Relaxed structures: Fm-3m Cu(100) on I-43m Li3NbO4(100)

10 cells of Cu(100) on 1 of Li3NbO4(100), with [021] along [001]; the film is strained by +4.7% and +4.7% in the plane and −7.4% along its normal. The learned potential PET-MAD placed the film on the substrate, for up to three pairs of terminations. DFT then relaxed up to 6 Å on each side of the interface, with the rest of the substrate held and the rest of the film rigid, and the same atoms of each slab alone.

The strained slab of Fm-3m Cu(100) alone (Cu70), relaxed in r2SCAN+rVV10:
70
Lattice="8.3594 0 0 0 8.3594 0 0 0 23.04" pbc="T T F"
Cu 7.088 0.091 6.646
Cu 1.237 0.93 6.648
Cu 3.745 1.766 6.646
Cu 6.253 2.602 6.645
Cu 0.4 3.438 6.646
Cu 2.909 4.273 6.646
Cu 5.417 5.111 6.645
Cu 7.925 5.944 6.645
Cu 2.074 6.781 6.648
Cu 4.581 7.617 6.646
Cu 2.909 0.093 8.242
Cu 5.418 0.929 8.241
Cu 7.924 1.765 8.241
Cu 2.075 2.602 8.241
Cu 4.582 3.439 8.241
Cu 7.087 4.272 8.242
Cu 1.237 5.109 8.241
Cu 3.747 5.944 8.242
Cu 6.255 6.779 8.242
Cu 0.401 7.617 8.242
Cu 7.09 0.093 9.899
Cu 1.238 0.93 9.899
Cu 3.746 1.765 9.899
Cu 6.253 2.6 9.9
Cu 0.402 3.436 9.899
Cu 2.91 4.273 9.899
Cu 5.418 5.108 9.901
Cu 7.926 5.944 9.9
Cu 2.074 6.78 9.899
Cu 4.583 7.616 9.899
Cu 2.911 0.092 11.52
Cu 5.418 0.928 11.52
Cu 7.926 1.764 11.52
Cu 2.075 2.6 11.52
Cu 4.582 3.436 11.52
Cu 7.09 4.272 11.52
Cu 1.239 5.108 11.52
Cu 3.747 5.944 11.52
Cu 6.254 6.78 11.52
Cu 0.403 7.616 11.52
Cu 7.09 0.093 13.143
Cu 1.238 0.929 13.143
Cu 3.746 1.765 13.143
Cu 6.254 2.601 13.143
Cu 0.402 3.437 13.143
Cu 2.91 4.272 13.143
Cu 5.418 5.108 13.143
Cu 7.926 5.944 13.143
Cu 2.074 6.78 13.143
Cu 4.582 7.616 13.143
Cu 2.909 0.092 14.802
Cu 5.417 0.928 14.802
Cu 7.925 1.764 14.802
Cu 2.073 2.6 14.802
Cu 4.581 3.436 14.802
Cu 7.089 4.272 14.802
Cu 1.237 5.108 14.802
Cu 3.745 5.944 14.802
Cu 6.253 6.78 14.802
Cu 0.401 7.616 14.802
Cu 7.088 0.093 16.395
Cu 1.236 0.929 16.395
Cu 3.744 1.765 16.395
Cu 6.252 2.601 16.395
Cu 0.401 3.437 16.395
Cu 2.908 4.272 16.395
Cu 5.416 5.108 16.395
Cu 7.924 5.944 16.395
Cu 2.072 6.78 16.395
Cu 4.58 7.616 16.395
